Relaxed structures from a DFT study of an N vacancy near the interface of Si3N4 on Si(111)

They can include metastable forms and reference structures, such as a clean host or a free molecule. Learned potentials proposed many of the starting structures, and made any amorphous part.

A periodic cell (H25N82Si172, charge -1), relaxed in HSE06:
279
Lattice="11.5491 0 0 0 13.3358 0 -0.9832 0.6514 26.3475" pbc="T T T"
Si 7.473 6.51 0.407
Si 11.187 6.692 0.416
Si 3.496 6.919 0.564
Si 11.243 0.349 0.739
Si 1.615 3.358 0.667
Si 5.289 3.612 0.709
Si 5.7 10.201 0.688
Si 1.736 10.374 0.694
Si 3.553 0.219 0.806
Si 9.335 10.241 0.918
Si 9.353 3.418 1.003
Si 7.524 0.2 1.129
Si 1.607 5.669 1.298
Si 11.341 9.025 1.255
Si 5.432 5.807 1.44
Si 7.487 8.853 1.374
Si 3.636 9.142 1.36
Si 5.506 12.403 1.546
Si 7.269 2.493 1.596
Si 9.347 5.696 1.567
Si 1.599 12.518 1.599
Si 3.529 2.4 1.653
Si 11.287 2.417 1.795
Si 9.462 12.431 1.791
Si 1.648 5.709 3.734
Si 11.329 9.043 3.716
Si 5.501 5.789 3.829
Si 7.454 8.998 3.778
Si 3.618 9.087 3.752
Si 7.389 2.444 3.939
Si 9.363 5.747 3.912
Si 5.505 12.425 3.888
Si 1.645 12.456 3.939
Si 3.584 2.406 3.976
Si 11.287 2.391 4.087
Si 9.431 12.408 4.076
Si 1.693 7.938 4.546
Si 3.577 4.651 4.642
Si 5.508 7.988 4.64
Si 9.402 7.976 4.621
Si 3.584 11.29 4.612
Si 7.432 11.259 4.603
Si 5.507 1.298 4.738
Si 11.296 4.644 4.69
Si 7.41 4.664 4.679
Si 11.338 11.236 4.699
Si 1.676 1.305 4.806
Si 9.314 1.313 4.777
Si 1.692 7.935 6.937
Si 3.591 4.624 7.027
Si 7.434 4.639 7.034
Si 11.28 4.624 7.045
Si 5.505 7.975 7.003
Si 9.376 7.957 6.984
Si -0.236 11.285 7.038
Si 3.597 11.287 6.958
Si 7.414 11.287 6.979
Si 1.678 1.297 7.135
Si 5.521 1.297 7.081
Si 9.325 1.29 7.119
Si 1.691 10.164 7.731
Si 9.349 10.186 7.724
Si -0.239 6.846 7.766
Si 3.6 6.831 7.804
Si 7.424 6.86 7.78
Si 5.498 10.195 7.804
Si 3.612 13.482 7.816
Si 1.653 3.538 7.869
Si 5.53 3.528 7.864
Si 9.341 3.512 7.871
Si -0.268 13.526 7.86
Si 7.402 13.49 7.894
Si 9.342 10.18 10.045
Si -0.24 6.827 10.111
Si 7.402 6.836 10.132
Si 1.687 10.19 10.054
Si 3.629 13.47 10.148
Si 1.64 3.531 10.24
Si 9.332 3.483 10.247
Si 3.618 6.795 10.172
Si 5.492 10.192 10.169
Si -0.261 13.554 10.227
Si 5.563 3.516 10.25
Si 7.393 13.482 10.28
Si -0.257 9.084 10.721
Si 3.604 2.368 10.848
Si 3.554 9.031 10.848
Si 9.342 5.747 10.867
Si 7.435 9.065 10.851
Si 1.691 12.402 10.897
Si 9.367 12.365 10.894
Si 1.674 5.765 11.02
Si -0.288 2.447 11.125
Si 5.536 5.729 11.107
Si 5.464 12.362 11.131
Si 7.436 2.35 11.174
Si -0.286 9.079 13.006
Si 3.591 2.36 13.147
Si 9.334 5.806 13.186
Si 3.469 9.04 13.161
Si 7.382 9.076 13.171
Si 9.379 12.339 13.212
Si 1.672 12.45 13.234
Si 1.754 5.804 13.406
Si 5.57 5.73 13.548
Si 7.455 2.3 13.644
Si -0.31 2.569 13.559
Si 5.39 12.316 13.567
Si 9.355 8.045 13.88
Si -0.201 11.248 13.895
Si 1.656 1.368 14.048
Si 5.418 8.079 14.021
Si 7.443 11.246 14.02
Si 3.616 4.484 14.113
Si 1.517 8.058 14.079
Si -0.279 5.027 14.201
Si 3.385 11.106 14.195
Si 9.523 1.059 14.297
Si 7.607 4.655 14.325
Si 5.293 1.213 14.351
H 7.629 11.038 15.486
N 9.676 8.217 15.592
N 0.155 11.211 15.627
N 3.489 3.897 15.719
N 5.352 8.635 15.658
N 1.939 1.462 15.755
H 7.037 2.139 15.775
N -0.577 5.859 15.809
N 1.029 8.418 15.794
N 3.004 10.425 15.828
N 9.829 13.543 15.839
N 8.037 4.83 16.016
H 9.357 9.1 15.977
N 4.755 1.236 16.075
Si 3.326 2.254 16.334
Si -0.432 7.602 16.311
H 6.065 8.23 16.258
Si 1.328 10.091 16.326
H 1.525 0.781 16.394
H -0.392 3.153 16.618
Si 9.669 4.997 16.613
N 10.167 3.345 16.713
Si 4.291 9.534 16.667
Si -0.588 12.378 16.662
N 7.117 2.251 16.782
Si 7.054 3.949 17.236
N 7.009 12.978 17.239
Si 8.733 13.291 17.164
Si 3.993 4.409 17.313
Si 5.928 1.141 17.38
N 5.599 4.645 17.488
H 8.216 7.866 17.533
H 3.544 12.367 17.54
H 3.232 7.597 17.581
N 9.657 11.862 17.639
N 5.213 10.537 17.705
N 0.636 13.043 17.732
H 1.994 5.495 17.786
N 3.653 8.483 17.846
N 3.261 2.879 17.918
N 10.858 8.129 18.039
N 1.001 10.394 18.019
Si 6.601 11.479 18.045
N 2.949 5.55 18.116
N 9.573 5.779 18.146
H 0.315 0.551 18.2
Si 9.54 2.664 18.161
N 9.301 0.996 18.382
Si 9.294 7.406 18.402
N 7.844 10.33 18.518
N 3.237 12.144 18.479
N 8.119 3.598 18.595
Si 1.574 11.937 18.698
N 5.143 1.423 19.023
H 0.045 3.508 18.966
H 9.927 5.276 18.951
Si 0.104 9.321 19.034
Si 9.244 11.174 19.122
N -0.662 2.835 19.224
Si 4.452 11.151 19.2
N 6.124 8.086 19.39
Si 4.43 8.379 19.362
H 7.292 0.993 19.512
Si 3.784 2.547 19.477
N 5.891 12.056 19.486
Si 7.351 9.22 19.671
Si 3.121 5.584 19.831
Si 8.665 0.614 19.918
H 1.633 1.931 19.96
N 8.491 7.75 19.984
N 10.364 10.138 19.976
Si 7.764 4.123 20.152
Si 5.638 13.584 20.184
N 4.095 4.153 20.294
N 6.614 5.383 20.292
N 3.709 7.155 20.268
N 4.127 9.82 20.305
N 8.605 12.28 20.301
N 1.185 8.99 20.358
N 1.575 11.973 20.426
N 2.482 1.948 20.519
Si 6.852 6.98 20.47
N 1.585 6.071 20.615
Si 10.386 3.082 20.827
H 9.099 7.846 20.807
N 9.253 4.403 20.903
Si 2.167 7.671 20.932
N 9.192 1.754 21.099
N 6.763 3.182 21.212
N 7.224 9.902 21.204
Si 5.531 4.388 21.251
Si 1.422 10.5 21.345
N 4.42 12.985 21.288
N 6.65 0.616 21.583
N 0.241 3.711 21.561
Si 2.81 12.548 21.625
Si 7.776 11.501 21.716
Si 0.627 5.331 21.79
Si 10.28 10.097 21.756
Si 7.67 1.951 21.969
N 6.591 7.323 22.139
Si 3.765 9.647 22.085
Si 2.118 1.999 22.243
N 10.712 6.176 22.28
N 2.778 10.969 22.349
Si 9.504 4.966 22.473
N 2.57 8.333 22.471
Si 6.637 8.941 22.533
N 0.189 10.558 22.474
N 9.158 11.105 22.59
Si 5.552 13.128 22.591
N 9.785 8.663 22.705
N 2.447 13.688 22.795
N 5.257 4.982 22.884
N 6.569 11.847 22.997
N 5.113 9.504 23.075
N 3.454 2.66 23.238
N 0.747 2.066 23.306
N 1.39 5.023 23.293
N 8.134 5.467 23.288
Si 6.549 6.081 23.38
N 10.123 3.744 23.535
Si -0.826 7.391 23.495
Si 0.319 3.705 23.591
N 7.905 1.967 23.663
Si 9.02 9.827 23.762
Si 1.494 8.288 23.9
Si 3.37 1.081 24.036
Si 4.427 3.866 23.996
H 1.634 5.67 24.025
N 7.371 9.487 24.044
N 5.048 13.912 24.029
Si 6.015 10.608 24.068
Si 0.382 10.302 24.183
Si 6.435 1.583 24.55
Si 9.251 2.729 24.595
H 3.422 7.445 24.742
N 5.669 3.034 24.882
Si 8.496 5.701 24.948
N 10.304 10.078 24.868
Si 0.661 1.776 24.981
N 9.868 6.859 25.05
N 6.859 6.46 25.132
N 2.494 7.541 25.142
H 1.583 12.158 25.115
H 6.367 3.711 25.185
H 5.062 12.241 25.198
H 3.141 5.367 25.346
N 0.886 11.457 25.337
N 2.249 0.986 25.42
N 10.4 1.481 25.374
N 0.676 3.457 25.395
N 3.874 4.674 25.395
H 10.155 10.923 25.405
N 5.155 11.238 25.376
N 8.596 4.06 25.622
H 7.754 13.388 25.599
H 8.213 11.255 25.816
N 7.133 0.807 25.858

A periodic cell (H25N82Si172, net moment 1 μB), relaxed in HSE06:
279
Lattice="11.5491 0 0 0 13.3358 0 -0.9832 0.6514 26.3475" pbc="T T T"
Si 7.477 6.499 0.396
Si 11.188 6.688 0.406
Si 1.616 3.358 0.65
Si 3.496 6.921 0.557
Si 11.233 0.349 0.728
Si 5.288 3.617 0.691
Si 5.702 10.203 0.684
Si 1.736 10.376 0.685
Si 3.546 0.221 0.799
Si 9.335 10.24 0.913
Si 9.349 3.415 0.998
Si 7.523 0.2 1.127
Si 1.617 5.672 1.303
Si 11.348 9.027 1.25
Si 5.443 5.812 1.44
Si 7.495 8.852 1.382
Si 3.646 9.146 1.367
Si 7.272 2.494 1.604
Si 9.362 5.699 1.573
Si 5.509 12.406 1.55
Si 1.601 12.526 1.604
Si 3.542 2.407 1.651
Si 11.303 2.424 1.796
Si 9.464 12.43 1.79
Si 1.649 5.71 3.733
Si 11.331 9.042 3.71
Si 5.503 5.791 3.827
Si 7.455 8.998 3.78
Si 3.618 9.088 3.753
Si 7.388 2.447 3.942
Si 9.363 5.749 3.913
Si 5.502 12.427 3.889
Si 1.643 12.456 3.94
Si 3.584 2.409 3.972
Si 11.285 2.392 4.085
Si 9.43 12.409 4.073
Si 3.583 4.657 4.646
Si 1.696 7.941 4.55
Si 5.512 7.992 4.645
Si 9.408 7.98 4.626
Si 3.586 11.293 4.619
Si 7.435 11.261 4.608
Si 5.511 1.3 4.744
Si 11.301 4.649 4.695
Si 7.413 4.668 4.685
Si 11.34 11.236 4.701
Si 1.681 1.308 4.808
Si 9.316 1.315 4.781
Si 1.692 7.935 6.939
Si 3.593 4.624 7.029
Si 7.435 4.64 7.037
Si 11.281 4.624 7.047
Si 5.505 7.976 7.006
Si 9.376 7.958 6.987
Si -0.237 11.286 7.038
Si 3.596 11.288 6.962
Si 7.413 11.289 6.981
Si 1.679 1.299 7.136
Si 5.52 1.299 7.084
Si 9.325 1.29 7.122
Si 1.693 10.165 7.735
Si 9.351 10.188 7.729
Si -0.237 6.848 7.77
Si 3.603 6.833 7.808
Si 7.427 6.862 7.785
Si 5.501 10.197 7.809
Si 3.615 13.483 7.82
Si 1.656 3.541 7.874
Si 5.534 3.531 7.87
Si 9.344 3.514 7.876
Si -0.265 13.527 7.864
Si 7.405 13.491 7.899
Si 9.341 10.181 10.048
Si -0.24 6.827 10.113
Si 7.401 6.837 10.135
Si 1.687 10.19 10.056
Si 1.64 3.531 10.243
Si 9.332 3.482 10.249
Si 3.618 6.795 10.174
Si 5.491 10.193 10.172
Si 3.629 13.47 10.151
Si -0.261 13.555 10.23
Si 5.564 3.517 10.254
Si 7.392 13.482 10.283
Si -0.256 9.086 10.724
Si 3.606 2.37 10.851
Si 9.344 5.747 10.87
Si 3.556 9.031 10.852
Si 7.437 9.066 10.855
Si 1.692 12.402 10.9
Si 9.37 12.367 10.899
Si 1.676 5.766 11.023
Si -0.287 2.448 11.13
Si 5.537 5.73 11.112
Si 5.466 12.362 11.136
Si 7.437 2.35 11.178
Si -0.289 9.079 13.008
Si 3.59 2.358 13.149
Si 9.332 5.804 13.187
Si 3.467 9.039 13.163
Si 7.38 9.075 13.174
Si 9.377 12.339 13.215
Si 1.672 12.449 13.236
Si 1.753 5.805 13.407
Si 7.454 2.298 13.645
Si -0.311 2.57 13.561
Si 5.569 5.73 13.55
Si 5.389 12.314 13.569
Si 9.355 8.044 13.882
Si -0.2 11.249 13.899
Si 5.418 8.079 14.025
Si 7.444 11.245 14.023
Si 1.656 1.367 14.05
Si 3.617 4.483 14.115
Si 1.516 8.06 14.083
Si -0.278 5.031 14.205
Si 3.386 11.106 14.199
Si 9.525 1.06 14.303
Si 7.607 4.655 14.327
Si 5.294 1.213 14.354
H 7.631 11.038 15.489
N 9.676 8.216 15.592
N 0.155 11.212 15.628
N 3.488 3.894 15.718
N 5.353 8.635 15.659
N 1.939 1.458 15.755
H 7.036 2.134 15.774
N -0.576 5.859 15.809
N 1.028 8.418 15.795
N 3.004 10.425 15.828
N 9.829 13.543 15.84
N 8.038 4.827 16.015
H 9.353 9.096 15.98
N 4.755 1.234 16.074
Si 3.325 2.252 16.335
Si -0.432 7.602 16.314
H 6.067 8.231 16.26
Si 1.328 10.092 16.329
H 1.522 0.78 16.396
H -0.389 3.154 16.621
Si 9.67 4.996 16.614
N 10.169 3.344 16.712
Si 4.291 9.534 16.669
Si -0.587 12.378 16.666
N 7.118 2.248 16.78
Si 7.053 3.946 17.234
N 7.008 12.976 17.24
Si 8.732 13.29 17.165
Si 3.993 4.407 17.312
Si 5.929 1.139 17.381
N 5.599 4.643 17.485
H 8.215 7.865 17.531
H 3.544 12.368 17.543
H 3.231 7.595 17.58
N 9.656 11.861 17.639
N 5.212 10.536 17.707
N 0.636 13.044 17.734
H 1.994 5.495 17.781
N 3.65 8.482 17.846
N 3.259 2.877 17.917
N 10.857 8.128 18.04
N 1 10.394 18.021
Si 6.601 11.478 18.047
N 2.949 5.549 18.112
N 9.573 5.778 18.145
H 0.314 0.551 18.202
Si 9.541 2.663 18.159
N 9.3 0.995 18.383
Si 9.292 7.405 18.401
N 7.843 10.329 18.518
N 3.236 12.144 18.482
N 8.12 3.596 18.592
Si 1.574 11.937 18.7
H 9.935 5.278 18.948
N 5.142 1.421 19.024
H 0.048 3.506 18.966
Si 0.102 9.32 19.034
Si 9.243 11.173 19.122
N -0.662 2.834 19.224
Si 4.451 11.15 19.201
N 6.123 8.086 19.39
Si 4.428 8.377 19.361
H 7.292 0.992 19.515
Si 3.782 2.544 19.476
N 5.89 12.054 19.49
Si 7.349 9.22 19.67
Si 3.119 5.582 19.826
Si 8.665 0.612 19.918
H 1.632 1.916 19.96
N 8.489 7.749 19.983
N 10.362 10.137 19.977
Si 7.761 4.122 20.147
Si 5.636 13.581 20.184
N 4.091 4.15 20.292
N 6.612 5.382 20.289
N 3.708 7.152 20.267
N 4.125 9.818 20.306
N 8.605 12.279 20.302
N 1.184 8.989 20.358
N 1.575 11.972 20.428
N 2.481 1.944 20.519
Si 6.851 6.979 20.466
N 1.581 6.071 20.607
Si 10.381 3.08 20.823
H 9.098 7.843 20.805
N 9.25 4.402 20.899
Si 2.166 7.669 20.927
N 9.19 1.753 21.101
N 6.761 3.181 21.208
Si 5.528 4.386 21.244
N 7.224 9.9 21.206
Si 1.421 10.498 21.344
N 4.419 12.984 21.291
N 6.648 0.615 21.585
N 0.231 3.714 21.567
Si 2.81 12.542 21.627
Si 7.775 11.501 21.715
Si 0.625 5.336 21.784
Si 10.277 10.098 21.755
Si 7.666 1.951 21.964
N 6.59 7.321 22.137
Si 3.765 9.644 22.084
Si 2.121 1.988 22.241
N 10.71 6.177 22.277
N 2.775 10.964 22.352
Si 9.502 4.966 22.466
N 2.57 8.327 22.47
Si 6.636 8.938 22.532
N 0.186 10.558 22.473
N 9.156 11.105 22.592
Si 5.552 13.126 22.591
N 9.785 8.664 22.709
N 2.448 13.681 22.8
N 5.257 4.977 22.88
N 6.568 11.845 22.999
N 5.111 9.499 23.077
N 3.452 2.656 23.239
N 0.744 2.057 23.297
N 1.389 5.019 23.286
N 8.133 5.465 23.285
Si 6.546 6.077 23.371
N 10.118 3.745 23.534
Si -0.826 7.392 23.489
Si 0.314 3.699 23.561
N 7.896 1.973 23.661
Si 9.018 9.828 23.762
Si 1.493 8.285 23.894
Si 3.372 1.078 24.035
Si 4.423 3.867 23.989
H 1.632 5.66 24.023
N 7.37 9.483 24.047
N 5.049 13.91 24.034
Si 6.014 10.605 24.065
Si 0.38 10.298 24.178
Si 6.429 1.587 24.55
Si 9.243 2.73 24.587
H 3.428 7.473 24.742
N 5.658 3.035 24.892
Si 8.497 5.7 24.94
N 10.302 10.084 24.872
Si 0.659 1.779 24.972
N 9.869 6.856 25.049
N 6.858 6.455 25.129
N 2.497 7.545 25.142
H 1.596 12.146 25.107
H 6.36 3.715 25.183
H 5.063 12.24 25.196
H 3.15 5.392 25.331
N 0.893 11.452 25.333
N 2.246 0.99 25.42
N 10.395 1.484 25.373
N 0.675 3.458 25.386
N 3.869 4.684 25.386
H 10.155 10.942 25.39
N 5.157 11.238 25.377
N 8.595 4.061 25.624
H 7.745 13.39 25.595
H 8.207 11.253 25.814
N 7.135 0.815 25.859
